Relaxed structures: Cr(110) on LaPO4(001) (monazite structure)

The metal film is strained to fit the substrate, and the learned potential PET-MAD placed it. DFT then relaxed the substrate's upper half and the film's two nearest planes, with the rest of the film rigid.

The substrate's slab alone (24 La, 96 O and 24 P atoms), relaxed in r2SCAN+rVV10:
144
Lattice="0 7.0669 0 -19.4769 0 0 0 0 31.5683" pbc="T T F"
O -15.731 4.569 5.5
O -9.239 4.569 5.5
O -2.747 4.569 5.5
O -15.857 1.461 6.116
O -9.364 1.461 6.116
O -2.872 1.461 6.116
O -17.819 5.979 6.173
O -11.326 5.979 6.173
O -4.834 5.979 6.173
P -16.868 4.799 6.497
P -10.376 4.799 6.497
P -3.884 4.799 6.497
O -17.873 3.611 6.661
O -11.381 3.611 6.661
O -4.889 3.611 6.661
La -13.707 4.774 6.805
La -7.214 4.774 6.805
La -0.722 4.774 6.805
O -13.85 0.094 6.893
O -7.358 0.094 6.893
O -0.865 0.094 6.893
La -17.991 1.177 7.192
P -14.862 1.218 7.222
La -11.499 1.177 7.192
P -8.37 1.218 7.222
La -5.006 1.177 7.192
P -1.877 1.218 7.222
O -13.937 2.432 7.559
O -7.445 2.432 7.559
O -0.953 2.432 7.559
O -16.076 5.051 7.824
O -9.584 5.051 7.824
O -3.091 5.051 7.824
O -15.684 0.913 8.509
O -9.191 0.913 8.509
O -2.699 0.913 8.509
O -18.333 6.437 8.881
O -11.841 6.437 8.881
O -5.349 6.437 8.881
O -18.302 2.118 9.419
O -11.81 2.118 9.419
O -5.318 2.118 9.419
O -13.692 4.799 9.354
O -7.199 4.799 9.354
O -0.707 4.799 9.354
P -19.31 5.946 9.961
P -12.818 5.946 9.961
P -6.325 5.946 9.961
La -16.112 5.952 10.063
La -9.619 5.952 10.063
La -3.127 5.952 10.063
O -16.372 3.492 10.309
O -9.879 3.492 10.309
O -3.387 3.492 10.309
La -14.126 2.402 10.437
La -7.633 2.402 10.437
La -1.141 2.402 10.437
O -13.817 7.019 10.408
O -7.325 7.019 10.408
O -0.833 7.019 10.408
P -17.401 2.398 10.63
P -10.909 2.398 10.63
P -4.416 2.398 10.63
O -16.574 1.175 11.101
O -10.082 1.175 11.101
O -3.589 1.175 11.101
O -18.407 5.467 11.097
O -11.915 5.467 11.097
O -5.423 5.467 11.097
O -18.379 2.762 11.758
O -11.887 2.762 11.758
O -5.395 2.762 11.758
O -14.336 4.323 12.058
O -7.844 4.323 12.058
O -1.352 4.323 12.058
O -14.331 1.603 12.74
O -7.838 1.603 12.74
O -1.346 1.603 12.74
O -16.157 5.891 12.727
O -9.665 5.891 12.727
O -3.172 5.891 12.727
P -15.321 4.67 13.189
P -8.828 4.67 13.189
P -2.336 4.67 13.189
O -18.921 0.049 13.425
O -12.429 0.049 13.425
O -5.936 0.049 13.425
La -18.599 4.667 13.399
La -12.107 4.667 13.399
La -5.614 4.667 13.399
O -16.347 3.571 13.507
O -9.854 3.571 13.507
O -3.362 3.571 13.507
La -16.627 1.116 13.77
La -10.134 1.116 13.77
La -3.642 1.116 13.77
P -13.428 1.122 13.874
P -6.935 1.122 13.874
P -0.443 1.122 13.874
O -14.425 4.95 14.404
O -7.933 4.95 14.404
O -1.441 4.95 14.404
O -19.046 2.269 14.482
O -12.554 2.269 14.482
O -6.061 2.269 14.482
O -14.404 0.632 14.953
O -7.912 0.632 14.953
O -1.42 0.632 14.953
O -17.059 6.146 15.322
O -10.567 6.146 15.322
O -4.074 6.146 15.322
O -16.667 2.013 16.009
O -10.175 2.013 16.009
O -3.682 2.013 16.009
O -18.803 4.631 16.28
O -12.311 4.631 16.28
O -5.819 4.631 16.28
P -17.879 5.846 16.611
P -11.387 5.846 16.611
P -4.895 5.846 16.611
La -14.749 5.887 16.637
La -8.257 5.887 16.637
La -1.765 5.887 16.637
O -18.892 6.97 16.937
O -12.4 6.97 16.937
O -5.908 6.97 16.937
La -19.04 2.29 17.027
La -12.548 2.29 17.027
La -6.056 2.29 17.027
O -14.873 3.455 17.17
O -8.38 3.455 17.17
O -1.888 3.455 17.17
P -15.876 2.265 17.336
P -9.384 2.265 17.336
P -2.892 2.265 17.336
O -14.924 1.086 17.659
O -8.431 1.086 17.659
O -1.939 1.086 17.659
O -16.883 5.61 17.717
O -10.391 5.61 17.717
O -3.898 5.61 17.717
O -17.012 2.493 18.332
O -10.52 2.493 18.332
O -4.028 2.493 18.332

The strained film alone (96 Cr atoms), relaxed in r2SCAN+rVV10:
96
Lattice="0 7.0669 0 -19.4769 0 0 0 0 31.5683" pbc="T T F"
Cr -18.125 0.154 20.551
Cr -15.691 0.154 20.551
Cr -13.256 0.154 20.551
Cr -10.822 0.154 20.551
Cr -8.387 0.154 20.551
Cr -5.952 0.154 20.551
Cr -3.518 0.154 20.551
Cr -1.083 0.154 20.551
Cr -18.937 2.51 20.551
Cr -16.502 2.51 20.551
Cr -14.068 2.51 20.551
Cr -11.633 2.51 20.551
Cr -9.198 2.51 20.551
Cr -6.764 2.51 20.551
Cr -4.329 2.51 20.551
Cr -1.895 2.51 20.551
Cr -17.314 4.865 20.551
Cr -14.879 4.865 20.551
Cr -12.444 4.865 20.551
Cr -10.01 4.865 20.551
Cr -7.575 4.865 20.551
Cr -5.141 4.865 20.551
Cr -2.706 4.865 20.551
Cr -0.272 4.865 20.551
Cr -17.313 1.332 22.663
Cr -14.879 1.332 22.663
Cr -12.444 1.332 22.663
Cr -10.01 1.332 22.663
Cr -7.575 1.332 22.663
Cr -5.14 1.332 22.663
Cr -2.706 1.332 22.663
Cr -0.271 1.332 22.663
Cr -18.125 3.687 22.663
Cr -15.69 3.687 22.663
Cr -13.256 3.687 22.663
Cr -10.821 3.687 22.663
Cr -8.386 3.687 22.663
Cr -5.952 3.687 22.663
Cr -3.517 3.687 22.663
Cr -1.083 3.687 22.663
Cr -18.936 6.043 22.663
Cr -16.502 6.043 22.663
Cr -14.067 6.043 22.663
Cr -11.633 6.043 22.663
Cr -9.198 6.043 22.663
Cr -6.763 6.043 22.663
Cr -4.329 6.043 22.663
Cr -1.894 6.043 22.663
Cr -18.125 0.154 24.778
Cr -15.69 0.154 24.778
Cr -13.256 0.154 24.778
Cr -10.821 0.154 24.778
Cr -8.386 0.154 24.778
Cr -5.952 0.154 24.778
Cr -3.517 0.154 24.778
Cr -1.083 0.154 24.778
Cr -18.936 2.51 24.778
Cr -16.502 2.51 24.778
Cr -14.067 2.51 24.778
Cr -11.633 2.51 24.778
Cr -9.198 2.51 24.778
Cr -6.763 2.51 24.778
Cr -4.329 2.51 24.778
Cr -1.894 2.51 24.778
Cr -17.313 4.865 24.778
Cr -14.879 4.865 24.778
Cr -12.444 4.865 24.778
Cr -10.01 4.865 24.778
Cr -7.575 4.865 24.778
Cr -5.14 4.865 24.778
Cr -2.706 4.865 24.778
Cr -0.271 4.865 24.778
Cr -17.313 1.332 26.86
Cr -14.879 1.332 26.86
Cr -12.444 1.332 26.86
Cr -10.01 1.332 26.86
Cr -7.575 1.332 26.86
Cr -5.14 1.332 26.86
Cr -2.706 1.332 26.86
Cr -0.271 1.332 26.86
Cr -18.125 3.687 26.86
Cr -15.69 3.687 26.86
Cr -13.256 3.687 26.86
Cr -10.821 3.687 26.86
Cr -8.386 3.687 26.86
Cr -5.952 3.687 26.86
Cr -3.517 3.687 26.86
Cr -1.083 3.687 26.86
Cr -18.936 6.043 26.86
Cr -16.502 6.043 26.86
Cr -14.067 6.043 26.86
Cr -11.633 6.043 26.86
Cr -9.198 6.043 26.86
Cr -6.763 6.043 26.86
Cr -4.329 6.043 26.86
Cr -1.894 6.043 26.86
